Relaxed structures from a DFT study of these cases:
- the reaction C2H3O2* + H2O → AcOH + OH* at a full inhibitor layer of acetic acid (bound by AcOH + OH* → C2H3O2* + H2O; 4.5 per nm²) on hydroxylated monoclinic ZrO2(-111), with 4.5 bridging OH per nm²
- H2O adsorbed on a full inhibitor layer of acetic acid (bound by AcOH + OH* → C2H3O2* + H2O; 4.5 per nm²) on hydroxylated monoclinic ZrO2(-111), with 4.5 bridging OH per nm²

They can include metastable forms and reference structures, such as a clean host or a free molecule. Learned potentials proposed many of the starting structures, and made any amorphous part.

A slab (C12H24O84Zr36), relaxed in r2SCAN+rVV10 with the first 45 atoms held:
156
Lattice="11.9703 0 0 -4.9808 11.1149 0 0 0 30" pbc="T T F"
H 0.136 2.003 6.001
H 6.455 5.707 6.001
H 0.808 9.414 6
H 7.439 2.711 6.131
H 1.79 6.416 6.131
H -3.862 10.115 6.135
O -0.314 2.757 6.399
O 6.005 6.461 6.4
O 0.357 10.167 6.4
O 7.946 3.331 6.665
O 2.297 7.037 6.664
O -3.355 10.739 6.665
O 10.665 0.424 7.316
O 5.014 4.129 7.315
O -0.636 7.834 7.316
O 4.149 0.677 7.63
O 8.146 0.699 7.563
Zr 9.684 2.355 7.648
O -1.501 4.382 7.631
O 2.496 4.404 7.561
Zr 4.033 6.059 7.648
O -3.155 8.109 7.562
O 4.819 8.087 7.63
Zr -1.617 9.764 7.648
Zr 3.741 2.632 8.046
Zr -1.91 6.337 8.046
Zr 4.411 10.042 8.046
Zr 6.226 0.108 8.101
Zr 0.575 3.813 8.1
Zr 6.894 7.518 8.101
O 1.751 2.014 8.175
O 8.07 5.719 8.178
O 2.42 9.424 8.178
Zr 0.501 0.4 8.405
Zr 6.821 4.106 8.405
Zr 1.17 7.811 8.405
O 5.89 2.14 8.743
O 0.24 5.845 8.743
O 6.559 9.55 8.743
O -0.659 2.231 9.026
O 5.661 5.936 9.027
O 0.01 9.641 9.027
O 8.57 3.07 9.241
O 2.919 6.775 9.241
O -2.731 10.48 9.241
O 3.801 3.004 9.987
O -1.844 6.726 9.979
O 4.461 10.431 9.983
O 6.682 0.189 10.324
O 1.03 3.897 10.315
O 7.339 7.599 10.308
O 0.243 0.32 10.542
O 6.565 4.017 10.541
O 0.915 7.725 10.544
Zr 5.553 2.031 10.852
Zr -0.09 5.744 10.859
Zr 6.207 9.456 10.876
O -1.403 4.173 11.035
O 4.249 0.464 11.063
O 4.911 7.868 11.054
Zr -0.272 2.334 11.164
Zr 8.627 3.546 11.241
Zr 6.046 6.044 11.15
Zr 0.406 9.748 11.166
Zr 2.964 7.237 11.268
Zr -2.689 10.943 11.263
O 9.747 1.74 11.421
O 4.091 5.434 11.399
O -1.544 9.146 11.418
Zr 8.448 0.149 11.599
Zr 2.778 3.88 11.576
Zr -2.874 7.59 11.553
O 8.127 5.575 11.844
O 1.815 1.86 11.861
O 2.473 9.258 11.887
O 7.308 2 12.104
O 1.642 5.696 12.117
O -3.996 9.4 12.076
O 4.557 2.931 12.447
O -1.113 6.631 12.439
O 5.175 10.314 12.443
O -0.181 2.847 13.179
O 6.114 6.463 13.18
O 0.487 10.218 13.195
O 8.959 3.673 13.441
O 3.305 7.314 13.461
O -2.343 11.031 13.468
O -3.179 7.491 13.638
O 8.079 0.05 13.707
O 2.461 3.765 13.656
Zr 7.851 5.47 13.949
O 0.21 0.207 14.04
Zr 1.529 1.74 13.954
Zr 2.231 9.129 14.004
O 0.887 7.598 14.248
Zr 7.713 2.064 14.289
O 6.573 3.9 14.306
Zr 4.558 3.313 14.395
Zr 2.053 5.724 14.422
Zr -1.113 7.06 14.383
Zr -3.63 9.441 14.387
Zr 5.237 10.756 14.465
O 6.413 8.866 14.578
O 5.776 1.491 14.711
Zr -1.31 3.65 14.716
O 0.064 5.242 14.714
Zr 5.012 7.319 14.73
Zr -0.635 11.023 14.703
O 9.765 1.648 14.778
O 4.149 5.289 14.886
O -1.527 9.068 14.957
O 3.286 1.755 15.097
O -2.38 5.497 15.083
O 3.975 9.163 15.077
O 0.598 2.709 15.74
O 6.909 6.379 15.73
O 1.214 9.983 15.767
O 2.475 6.964 16.242
O -3.723 10.542 16.317
O 7.965 2.641 16.419
O 2.007 4.34 16.36
O 8.339 7.975 16.37
C 1.374 3.308 16.604
C 7.671 6.971 16.614
O 6.027 10.811 16.57
O 10.045 3.362 16.832
O 4.581 7.16 16.92
C 0.791 10.36 16.916
C -4.774 10.672 17.018
O -0.303 10.963 16.977
C 3.363 6.936 17.147
C 8.964 2.813 17.179
H 2.093 1.731 17.775
H 8.117 5.322 17.843
C 1.496 2.635 17.931
H 2.667 9.997 17.853
C 7.699 6.323 17.962
C 1.611 10.049 18.122
H 0.509 2.333 18.278
H 6.673 6.213 18.318
H 1.306 9.066 18.488
C -4.613 10.572 18.511
H 9.192 1.259 18.567
C 8.86 2.302 18.587
C 2.956 6.612 18.554
H 1.991 3.279 18.654
H 1.874 6.587 18.654
H 8.302 6.897 18.661
H 3.353 5.622 18.788
H 7.135 9.533 18.774
H -3.591 10.787 18.813
H 7.829 2.325 18.934
H 1.431 10.781 18.906
H 11.624 0.093 19.031
H 9.514 2.857 19.256
H 3.401 7.321 19.252

A slab (C12H26O85Zr36), relaxed in r2SCAN+rVV10 with the first 45 atoms held:
159
Lattice="11.9703 0 0 -4.9808 11.1149 0 0 0 30" pbc="T T F"
H 0.136 2.003 6.001
H 6.455 5.707 6.001
H 0.808 9.414 6
H 7.439 2.711 6.131
H 1.79 6.416 6.131
H -3.862 10.115 6.135
O -0.314 2.757 6.399
O 6.005 6.461 6.4
O 0.357 10.167 6.4
O 7.946 3.331 6.665
O 2.297 7.037 6.664
O -3.355 10.739 6.665
O 10.665 0.424 7.316
O 5.014 4.129 7.315
O -0.636 7.834 7.316
O 4.149 0.677 7.63
O 8.146 0.699 7.563
Zr 9.684 2.355 7.648
O -1.501 4.382 7.631
O 2.496 4.404 7.561
Zr 4.033 6.059 7.648
O -3.155 8.109 7.562
O 4.819 8.087 7.63
Zr -1.617 9.764 7.648
Zr 3.741 2.632 8.046
Zr -1.91 6.337 8.046
Zr 4.411 10.042 8.046
Zr 6.226 0.108 8.101
Zr 0.575 3.813 8.1
Zr 6.894 7.518 8.101
O 1.751 2.014 8.175
O 8.07 5.719 8.178
O 2.42 9.424 8.178
Zr 0.501 0.4 8.405
Zr 6.821 4.106 8.405
Zr 1.17 7.811 8.405
O 5.89 2.14 8.743
O 0.24 5.845 8.743
O 6.559 9.55 8.743
O -0.659 2.231 9.026
O 5.661 5.936 9.027
O 0.01 9.641 9.027
O 8.57 3.07 9.241
O 2.919 6.775 9.241
O -2.731 10.48 9.241
O 3.8 3.01 9.99
O -1.841 6.726 9.978
O 4.465 10.434 9.981
O 6.678 0.192 10.325
O 1.037 3.898 10.322
O 7.339 7.601 10.306
O 0.243 0.321 10.542
O 6.565 4.019 10.541
O 0.915 7.723 10.545
Zr 5.539 2.04 10.868
Zr -0.086 5.742 10.86
Zr 6.208 9.455 10.877
O -1.4 4.175 11.028
O 4.908 7.871 11.044
O 4.243 0.462 11.055
Zr 6.046 6.045 11.149
Zr -0.268 2.338 11.162
Zr 8.63 3.55 11.235
Zr 0.405 9.752 11.16
Zr 2.964 7.24 11.265
Zr -2.689 10.944 11.263
O 9.751 1.741 11.422
O 4.095 5.438 11.408
O -1.545 9.146 11.419
Zr -2.874 7.591 11.549
Zr 8.45 0.149 11.587
Zr 2.796 3.872 11.596
O 8.129 5.579 11.836
O 1.81 1.86 11.866
O 2.468 9.265 11.877
O 7.315 2 12.097
O 1.646 5.694 12.127
O -4 9.4 12.079
O -1.117 6.625 12.439
O 5.174 10.311 12.446
O 4.548 2.909 12.469
O -0.189 2.847 13.186
O 6.128 6.499 13.173
O 0.484 10.229 13.191
O 8.976 3.68 13.429
O 3.297 7.341 13.45
O -2.351 11.025 13.464
O -3.179 7.493 13.637
O 8.078 0.054 13.694
O 2.459 3.762 13.679
Zr 7.852 5.473 13.935
O 0.201 0.213 14.049
Zr 1.526 1.738 13.955
Zr 2.224 9.142 13.996
Zr 7.703 2.071 14.247
O 6.567 3.908 14.209
O 0.877 7.607 14.232
Zr 2.042 5.737 14.404
Zr -1.119 7.061 14.381
Zr -3.632 9.442 14.381
Zr 4.543 3.323 14.476
Zr 5.229 10.766 14.469
O 6.411 8.873 14.592
O 5.793 1.489 14.729
Zr -1.312 3.653 14.717
O 0.055 5.25 14.716
Zr 5.001 7.339 14.707
Zr -0.638 11.024 14.703
O 9.73 1.657 14.813
O 4.138 5.336 14.844
O -1.534 9.071 14.962
O 3.276 1.73 15.096
O -2.387 5.495 15.086
O 3.967 9.176 15.08
O 0.6 2.72 15.75
O 6.883 6.33 15.756
O 1.207 9.976 15.766
O 2.453 6.981 16.237
O 2.018 4.357 16.341
O -3.733 10.519 16.321
O 7.907 2.792 16.404
O 8.321 7.938 16.368
C 1.404 3.314 16.593
C 7.642 6.949 16.631
O 6.02 10.814 16.572
O 5.253 3.642 16.716
H 5.373 4.604 16.67
H 6.159 3.272 16.757
O 10.023 3.375 16.849
O 4.567 7.12 16.905
C 0.789 10.357 16.916
C -4.782 10.669 17.02
O -0.304 10.959 16.981
C 3.342 6.924 17.137
C 8.904 2.926 17.19
H 2.19 1.732 17.71
H 2.67 9.976 17.839
C 1.589 2.626 17.904
H 7.928 5.307 17.939
C 7.632 6.355 18.006
C 1.618 10.054 18.118
H 0.621 2.308 18.291
H 6.609 6.389 18.388
C 2.939 6.592 18.543
H 1.298 9.085 18.51
C -4.618 10.588 18.513
C 8.721 2.485 18.615
H 2.111 3.265 18.611
H 1.857 6.564 18.645
H 8.985 1.424 18.651
H 8.308 6.892 18.667
H 3.34 5.602 18.773
H 7.142 9.551 18.791
H -3.598 10.817 18.811
H 7.684 2.589 18.931
H 1.459 10.805 18.889
H 11.613 0.109 19.026
H 3.382 7.301 19.242
H 9.392 3.026 19.28

A slab (C12H26O85Zr36), relaxed in r2SCAN+rVV10 with the first 45 atoms held:
159
Lattice="11.9703 0 0 -4.9808 11.1149 0 0 0 30" pbc="T T F"
H 0.136 2.003 6.001
H 6.455 5.707 6.001
H 0.808 9.414 6
H 7.439 2.711 6.131
H 1.79 6.416 6.131
H -3.862 10.115 6.135
O -0.314 2.757 6.399
O 6.005 6.461 6.4
O 0.357 10.167 6.4
O 7.946 3.331 6.665
O 2.297 7.037 6.664
O -3.355 10.739 6.665
O 10.665 0.424 7.316
O 5.014 4.129 7.315
O -0.636 7.834 7.316
O 4.149 0.677 7.63
O 8.146 0.699 7.563
Zr 9.684 2.355 7.648
O -1.501 4.382 7.631
O 2.496 4.404 7.561
Zr 4.033 6.059 7.648
O -3.155 8.109 7.562
O 4.819 8.087 7.63
Zr -1.617 9.764 7.648
Zr 3.741 2.632 8.046
Zr -1.91 6.337 8.046
Zr 4.411 10.042 8.046
Zr 6.226 0.108 8.101
Zr 0.575 3.813 8.1
Zr 6.894 7.518 8.101
O 1.751 2.014 8.175
O 8.07 5.719 8.178
O 2.42 9.424 8.178
Zr 0.501 0.4 8.405
Zr 6.821 4.106 8.405
Zr 1.17 7.811 8.405
O 5.89 2.14 8.743
O 0.24 5.845 8.743
O 6.559 9.55 8.743
O -0.659 2.231 9.026
O 5.661 5.936 9.027
O 0.01 9.641 9.027
O 8.57 3.07 9.241
O 2.919 6.775 9.241
O -2.731 10.48 9.241
O 3.804 3.006 9.985
O -1.846 6.73 9.981
O 4.463 10.429 9.983
O 6.682 0.19 10.322
O 1.028 3.898 10.317
O 7.343 7.6 10.313
O 0.242 0.317 10.542
O 6.566 4.019 10.541
O 0.916 7.727 10.544
Zr 5.554 2.03 10.852
Zr -0.105 5.753 10.875
Zr 6.213 9.453 10.877
O -1.407 4.171 11.032
O 4.247 0.467 11.057
Zr 6.05 6.048 11.149
O 4.912 7.869 11.053
Zr -0.272 2.336 11.159
Zr 8.625 3.546 11.242
Zr 0.405 9.749 11.163
Zr 2.966 7.238 11.262
Zr -2.689 10.943 11.261
O 9.745 1.739 11.418
O 4.094 5.435 11.399
O -1.542 9.15 11.422
Zr 8.451 0.151 11.596
Zr 2.778 3.879 11.565
Zr -2.858 7.585 11.573
O 1.814 1.862 11.853
O 8.124 5.577 11.852
O 2.473 9.261 11.881
O 7.304 1.998 12.105
O 1.649 5.696 12.112
O -3.994 9.398 12.087
O 4.558 2.93 12.449
O 5.175 10.311 12.445
O -1.12 6.62 12.453
O -0.187 2.835 13.173
O 6.112 6.468 13.184
O 0.486 10.236 13.191
O 8.948 3.666 13.435
O 3.309 7.318 13.461
O -2.348 11.046 13.46
O 2.458 3.763 13.644
O 8.076 0.051 13.706
O -3.169 7.496 13.665
Zr 1.523 1.746 13.948
Zr 7.847 5.469 13.952
Zr 2.226 9.131 13.989
O 0.207 0.209 14.051
O 0.88 7.604 14.189
Zr 7.711 2.066 14.288
O 6.567 3.907 14.319
Zr 4.552 3.322 14.395
Zr 2.041 5.722 14.376
Zr -3.636 9.453 14.388
Zr -1.123 7.054 14.456
Zr 5.23 10.755 14.467
O 6.408 8.869 14.591
O 5.775 1.5 14.72
Zr -1.315 3.648 14.71
O 0.064 5.227 14.668
Zr 5.01 7.322 14.728
Zr -0.642 11.038 14.692
O 9.759 1.646 14.776
O 4.124 5.301 14.888
O -1.544 9.118 14.979
O 3.282 1.765 15.095
O -2.394 5.47 15.081
O 3.964 9.16 15.08
O 0.593 2.716 15.733
O 6.896 6.391 15.745
O 1.206 9.973 15.768
O 1.988 4.36 16.35
O 2.344 6.995 16.275
O -3.741 10.536 16.335
O 7.962 2.636 16.427
O 8.354 7.968 16.374
C 1.35 3.333 16.601
C 7.672 6.974 16.623
O 6.008 10.814 16.576
O -0.467 7.3 16.729
H 0.512 7.308 16.677
O 10.047 3.358 16.824
H -0.763 8.225 16.769
O 4.475 7.148 16.903
C 0.846 10.443 16.904
C 7.176 10.678 17.028
O -0.268 11.004 16.988
C 8.958 2.837 17.184
C 3.26 6.978 17.163
H 2.786 10.153 17.739
H 2.04 1.78 17.824
C 1.44 2.687 17.944
H 8.032 5.304 17.857
C 7.691 6.334 17.975
C 1.757 10.276 18.076
H 0.443 2.393 18.27
H 6.668 6.298 18.355
C -4.639 10.598 18.524
C 8.838 2.402 18.618
C 2.871 6.728 18.591
H 1.458 9.373 18.615
H 9.155 1.356 18.66
H 1.915 3.346 18.666
H 1.793 6.783 18.73
H 8.348 6.87 18.653
H 6.636 0.006 18.754
H 3.201 5.718 18.841
H 7.1 9.565 18.803
H -3.617 10.81 18.827
H 11.602 0.133 19.032
H 7.806 2.461 18.957
H 9.496 2.986 19.258
H 3.39 7.42 19.254

A slab (C12H24O84Zr36), relaxed in r2SCAN+rVV10 with the first 45 atoms held:
156
Lattice="11.9703 0 0 -4.9808 11.1149 0 0 0 30" pbc="T T F"
H 0.136 2.003 6.001
H 6.455 5.707 6.001
H 0.808 9.414 6
H 7.439 2.711 6.131
H 1.79 6.416 6.131
H -3.862 10.115 6.135
O -0.314 2.757 6.399
O 6.005 6.461 6.4
O 0.357 10.167 6.4
O 7.946 3.331 6.665
O 2.297 7.037 6.664
O -3.355 10.739 6.665
O 10.665 0.424 7.316
O 5.014 4.129 7.315
O -0.636 7.834 7.316
O 4.149 0.677 7.63
O 8.146 0.699 7.563
Zr 9.684 2.355 7.648
O -1.501 4.382 7.631
O 2.496 4.404 7.561
Zr 4.033 6.059 7.648
O -3.155 8.109 7.562
O 4.819 8.087 7.63
Zr -1.617 9.764 7.648
Zr 3.741 2.632 8.046
Zr -1.91 6.337 8.046
Zr 4.411 10.042 8.046
Zr 6.226 0.108 8.101
Zr 0.575 3.813 8.1
Zr 6.894 7.518 8.101
O 1.751 2.014 8.175
O 8.07 5.719 8.178
O 2.42 9.424 8.178
Zr 0.501 0.4 8.405
Zr 6.821 4.106 8.405
Zr 1.17 7.811 8.405
O 5.89 2.14 8.743
O 0.24 5.845 8.743
O 6.559 9.55 8.743
O -0.659 2.231 9.026
O 5.661 5.936 9.027
O 0.01 9.641 9.027
O 8.57 3.07 9.241
O 2.919 6.775 9.241
O -2.731 10.48 9.241
O 3.8 3.004 9.987
O -1.843 6.726 9.979
O 4.461 10.431 9.983
O 6.681 0.189 10.324
O 1.03 3.897 10.315
O 7.339 7.599 10.308
O 0.243 0.32 10.542
O 6.565 4.017 10.541
O 0.915 7.726 10.544
Zr 5.553 2.031 10.852
Zr -0.09 5.744 10.859
Zr 6.208 9.456 10.876
O -1.403 4.173 11.034
O 4.249 0.464 11.064
Zr 6.046 6.044 11.15
O 4.911 7.868 11.054
Zr -0.272 2.334 11.164
Zr 8.627 3.546 11.241
Zr 0.406 9.748 11.165
Zr 2.964 7.237 11.268
Zr -2.689 10.943 11.263
O 9.748 1.74 11.421
O 4.091 5.434 11.399
O -1.545 9.146 11.417
Zr 8.449 0.149 11.598
Zr 2.777 3.881 11.576
Zr -2.874 7.59 11.553
O 8.128 5.575 11.843
O 1.815 1.861 11.861
O 2.473 9.258 11.887
O 7.308 2 12.103
O 1.642 5.696 12.117
O -3.996 9.4 12.077
O 4.557 2.931 12.447
O -1.113 6.631 12.439
O 5.174 10.314 12.442
O -0.181 2.848 13.179
O 6.115 6.461 13.181
O 0.486 10.216 13.196
O 8.959 3.674 13.441
O 3.306 7.314 13.462
O -2.344 11.031 13.469
O -3.18 7.491 13.638
O 8.079 0.05 13.707
O 2.461 3.765 13.657
Zr 7.851 5.469 13.948
O 0.208 0.208 14.037
Zr 1.528 1.74 13.954
Zr 2.232 9.129 14.005
Zr 7.712 2.063 14.288
O 6.574 3.898 14.309
O 0.889 7.597 14.251
Zr 4.558 3.312 14.396
Zr 2.055 5.724 14.424
Zr -1.111 7.06 14.382
Zr -3.63 9.441 14.386
Zr 5.236 10.757 14.464
O 6.412 8.867 14.575
O 5.775 1.491 14.708
Zr -1.31 3.651 14.716
O 0.065 5.243 14.716
Zr 5.013 7.32 14.73
Zr -0.636 11.022 14.704
O 9.765 1.649 14.777
O 4.15 5.289 14.886
O -1.527 9.067 14.958
O 3.286 1.755 15.097
O -2.379 5.498 15.083
O 3.975 9.164 15.078
O 0.595 2.71 15.741
O 6.913 6.379 15.73
O 1.214 9.985 15.767
O 2.48 6.961 16.246
O -3.722 10.55 16.315
O 7.959 2.622 16.424
O 2.008 4.337 16.362
O 8.334 7.984 16.369
C 1.372 3.307 16.605
C 7.682 6.968 16.609
O 6.028 10.812 16.568
O 10.032 3.363 16.83
O 4.587 7.158 16.919
C 0.79 10.36 16.917
C -4.773 10.675 17.016
O -0.303 10.963 16.978
C 3.37 6.933 17.149
C 8.958 2.802 17.18
H 2.08 1.725 17.775
H 8.391 5.404 17.805
C 1.491 2.633 17.931
C 7.765 6.29 17.94
H 2.67 10.041 17.86
C 1.611 10.045 18.121
H 6.773 5.963 18.25
H 0.501 2.338 18.278
H 1.344 9.038 18.45
C -4.613 10.571 18.509
H 9.227 1.251 18.562
C 8.866 2.284 18.587
C 2.967 6.602 18.556
H 1.989 3.273 18.655
H 1.886 6.591 18.663
H 8.225 6.94 18.681
H 3.352 5.605 18.777
H 7.128 9.534 18.77
H -3.591 10.781 18.813
H 7.835 2.281 18.934
H 1.397 10.743 18.926
H 11.626 0.096 19.029
H 9.507 2.854 19.257
H 3.427 7.298 19.257

A slab (C10H22O83Zr36), relaxed in r2SCAN+rVV10 with the first 45 atoms held:
151
Lattice="11.9703 0 0 -4.9808 11.1149 0 0 0 30" pbc="T T F"
H 0.136 2.003 6.001
H 6.455 5.707 6.001
H 0.808 9.414 6
H 7.439 2.711 6.131
H 1.79 6.416 6.131
H -3.862 10.115 6.135
O -0.314 2.757 6.399
O 6.005 6.461 6.4
O 0.357 10.167 6.4
O 7.946 3.331 6.665
O 2.297 7.037 6.664
O -3.355 10.739 6.665
O 10.665 0.424 7.316
O 5.014 4.129 7.315
O -0.636 7.834 7.316
O 4.149 0.677 7.63
O 8.146 0.699 7.563
Zr 9.684 2.355 7.648
O -1.501 4.382 7.631
O 2.496 4.404 7.561
Zr 4.033 6.059 7.648
O -3.155 8.109 7.562
O 4.819 8.087 7.63
Zr -1.617 9.764 7.648
Zr 3.741 2.632 8.046
Zr -1.91 6.337 8.046
Zr 4.411 10.042 8.046
Zr 6.226 0.108 8.101
Zr 0.575 3.813 8.1
Zr 6.894 7.518 8.101
O 1.751 2.014 8.175
O 8.07 5.719 8.178
O 2.42 9.424 8.178
Zr 0.501 0.4 8.405
Zr 6.821 4.106 8.405
Zr 1.17 7.811 8.405
O 5.89 2.14 8.743
O 0.24 5.845 8.743
O 6.559 9.55 8.743
O -0.659 2.231 9.026
O 5.661 5.936 9.027
O 0.01 9.641 9.027
O 8.57 3.07 9.241
O 2.919 6.775 9.241
O -2.731 10.48 9.241
O 3.796 2.989 9.992
O -1.845 6.713 9.978
O 4.448 10.415 9.994
O 6.685 0.19 10.334
O 1.031 3.888 10.314
O 7.334 7.605 10.317
O 0.249 0.322 10.539
O 6.562 4.011 10.542
O 0.916 7.723 10.546
Zr 5.564 2.026 10.853
Zr -0.084 5.736 10.858
Zr 6.177 9.474 10.899
O 4.252 0.465 11.065
O -1.395 4.175 11.062
O 4.909 7.868 11.09
Zr -0.273 2.332 11.161
Zr 8.624 3.545 11.242
Zr 6.045 6.041 11.154
Zr 0.415 9.748 11.157
Zr -2.677 10.95 11.247
Zr 2.96 7.225 11.273
O 9.74 1.755 11.391
O 4.085 5.423 11.386
O -1.553 9.144 11.405
Zr -2.875 7.578 11.534
Zr 8.484 0.146 11.646
Zr 2.779 3.865 11.585
O 8.118 5.574 11.843
O 1.802 1.848 11.877
O 2.477 9.253 11.895
O 7.315 1.997 12.119
O 1.636 5.676 12.116
O -4.003 9.413 12.1
O -1.114 6.634 12.43
O 4.562 2.932 12.453
O 5.233 10.405 12.46
O -0.196 2.752 13.2
O 6.094 6.408 13.189
O 0.456 10.189 13.186
O 8.935 3.698 13.441
O -2.381 11.03 13.445
O 3.275 7.277 13.456
O -3.194 7.458 13.615
O 2.447 3.739 13.671
O 8.059 0.024 13.752
Zr 1.516 1.721 13.988
Zr 7.836 5.466 13.963
Zr 2.208 9.109 14.001
Zr 7.706 2.058 14.294
O 0.864 7.58 14.27
Zr -3.667 9.402 14.285
Zr 4.55 3.294 14.406
O 6.566 3.897 14.374
Zr 2.041 5.702 14.435
Zr -1.12 7.04 14.372
O 6.346 8.853 14.474
O 0.316 0.145 14.564
O 5.75 1.471 14.683
O 9.754 1.683 14.696
Zr -1.337 3.629 14.717
O 0.049 5.216 14.674
Zr 4.984 7.3 14.723
Zr 5.189 10.722 14.666
Zr -0.651 11.007 14.689
O 4.136 5.264 14.887
O -1.6 9.075 14.958
O 3.262 1.73 15.117
O -2.386 5.508 15.104
O 3.924 9.094 15.078
O 6.969 6.512 15.736
O 1.162 9.961 15.741
O 0.562 2.722 15.762
O 2.454 6.928 16.252
O 8.19 8.305 16.305
O 7.937 2.562 16.432
O 1.988 4.326 16.396
C 1.333 3.307 16.637
C 7.646 7.226 16.589
O 5.286 10.869 16.689
O 10.004 3.328 16.818
O 4.571 7.11 16.9
C 0.819 10.429 16.887
H 10.83 0.476 16.987
O -0.29 11.002 16.968
C 3.353 6.921 17.149
C 8.923 2.787 17.19
H 2.783 10.43 17.69
H 1.906 1.67 17.83
H 8.341 5.72 17.871
C 1.409 2.634 17.97
C 7.769 6.647 17.958
C 1.757 10.262 18.029
H 0.398 2.434 18.329
H 6.772 6.393 18.321
H 1.694 9.225 18.366
C 8.808 2.368 18.626
C 2.953 6.662 18.571
H 8.271 7.335 18.634
H 9.121 1.32 18.674
H 1.965 3.232 18.686
H 1.873 6.713 18.69
H 3.285 5.653 18.823
H 1.49 10.922 18.85
H 7.776 2.431 18.963
H 3.459 7.357 19.24
H 9.466 2.958 19.261

A slab (C10H22O83Zr36), relaxed in r2SCAN+rVV10 with the first 45 atoms held:
151
Lattice="11.9703 0 0 -4.9808 11.1149 0 0 0 30" pbc="T T F"
H 0.136 2.003 6.001
H 6.455 5.707 6.001
H 0.808 9.414 6
H 7.439 2.71 6.131
H 1.79 6.416 6.131
H -3.862 10.115 6.135
O -0.314 2.757 6.399
O 6.005 6.461 6.4
O 0.357 10.167 6.4
O 7.946 3.331 6.665
O 2.297 7.037 6.664
O -3.355 10.739 6.665
O 10.665 0.424 7.316
O 5.014 4.129 7.315
O -0.636 7.834 7.316
O 4.15 0.677 7.63
O 8.146 0.699 7.563
Zr 9.684 2.355 7.648
O -1.501 4.382 7.631
O 2.496 4.404 7.561
Zr 4.033 6.059 7.648
O -3.154 8.109 7.562
O 4.819 8.087 7.63
Zr -1.617 9.764 7.648
Zr 3.741 2.632 8.046
Zr -1.91 6.337 8.046
Zr 4.411 10.042 8.046
Zr 6.226 0.108 8.101
Zr 0.575 3.813 8.1
Zr 6.894 7.518 8.101
O 1.75 2.014 8.175
O 8.07 5.719 8.178
O 2.42 9.424 8.178
Zr 0.501 0.4 8.405
Zr 6.821 4.106 8.405
Zr 1.17 7.811 8.405
O 5.89 2.14 8.743
O 0.24 5.845 8.743
O 6.559 9.55 8.743
O -0.659 2.231 9.026
O 5.661 5.936 9.027
O 0.01 9.641 9.027
O 8.57 3.07 9.241
O 2.919 6.775 9.241
O -2.731 10.48 9.241
O 3.797 2.991 9.991
O -1.845 6.714 9.977
O 4.449 10.417 9.994
O 6.685 0.19 10.335
O 1.031 3.887 10.311
O 7.334 7.606 10.318
O 0.248 0.322 10.542
O 6.563 4.011 10.541
O 0.915 7.724 10.546
Zr 5.565 2.027 10.855
Zr -0.085 5.736 10.857
Zr 6.175 9.473 10.901
O 4.251 0.467 11.063
O -1.396 4.175 11.062
O 4.908 7.866 11.086
Zr -0.271 2.333 11.16
Zr 8.624 3.543 11.244
Zr 6.046 6.04 11.15
Zr 0.414 9.749 11.156
Zr -2.678 10.953 11.248
Zr 2.959 7.224 11.272
O 9.743 1.751 11.396
O 4.087 5.423 11.386
O -1.555 9.146 11.405
Zr -2.875 7.58 11.533
Zr 8.482 0.146 11.647
Zr 2.779 3.868 11.584
O 8.121 5.571 11.843
O 1.805 1.853 11.877
O 2.476 9.253 11.894
O 7.315 1.999 12.119
O 1.633 5.675 12.112
O -4.005 9.413 12.103
O -1.112 6.639 12.429
O 4.565 2.936 12.455
O 5.222 10.384 12.468
O -0.196 2.756 13.197
O 6.101 6.417 13.186
O 0.457 10.194 13.184
O 8.938 3.692 13.448
O 3.27 7.264 13.45
O -2.378 11.034 13.443
O -3.196 7.462 13.613
O 2.455 3.75 13.671
O 8.059 0.034 13.754
Zr 1.517 1.729 13.987
Zr 7.842 5.466 13.963
Zr 2.209 9.112 13.997
Zr 7.708 2.057 14.307
O 0.869 7.584 14.281
Zr -3.664 9.403 14.288
Zr 4.553 3.299 14.409
O 6.571 3.899 14.387
Zr 2.046 5.705 14.44
Zr -1.117 7.048 14.369
O 0.318 0.15 14.541
O 6.356 8.863 14.514
O 5.749 1.476 14.683
O 9.765 1.681 14.716
Zr -1.329 3.639 14.721
O 0.053 5.224 14.673
Zr 4.987 7.301 14.71
Zr 5.2 10.751 14.667
Zr -0.652 11.013 14.683
O 4.145 5.271 14.903
O -1.599 9.079 14.955
O 3.93 9.086 15.04
O 3.264 1.736 15.114
O -2.381 5.519 15.095
O 0.568 2.742 15.74
O 6.973 6.504 15.736
O 1.17 9.971 15.749
O 2.476 6.936 16.258
O 8.204 8.288 16.314
O 1.986 4.334 16.408
O 7.943 2.496 16.455
C 1.319 3.319 16.636
C 7.659 7.207 16.589
O 5.199 10.835 16.7
O 9.976 3.363 16.796
O 4.586 7.178 16.909
C 0.804 10.438 16.887
O -0.313 10.999 16.955
H 5.121 9.983 17.14
C 8.946 2.744 17.187
C 3.371 6.946 17.155
H 2.722 10.65 17.737
H 1.958 1.731 17.846
H 8.427 5.722 17.85
C 1.359 2.639 17.965
C 7.798 6.612 17.951
C 1.731 10.302 18.041
H 0.352 2.33 18.243
H 6.817 6.288 18.3
H 1.822 9.242 18.288
H 9.431 1.283 18.58
C 8.928 2.256 18.602
C 2.976 6.649 18.57
H 8.256 7.313 18.643
H 1.812 3.273 18.722
H 1.904 6.763 18.711
H 3.236 5.604 18.758
H 1.366 10.854 18.902
H 7.91 2.124 18.96
H 9.492 2.923 19.251
H 3.539 7.267 19.269
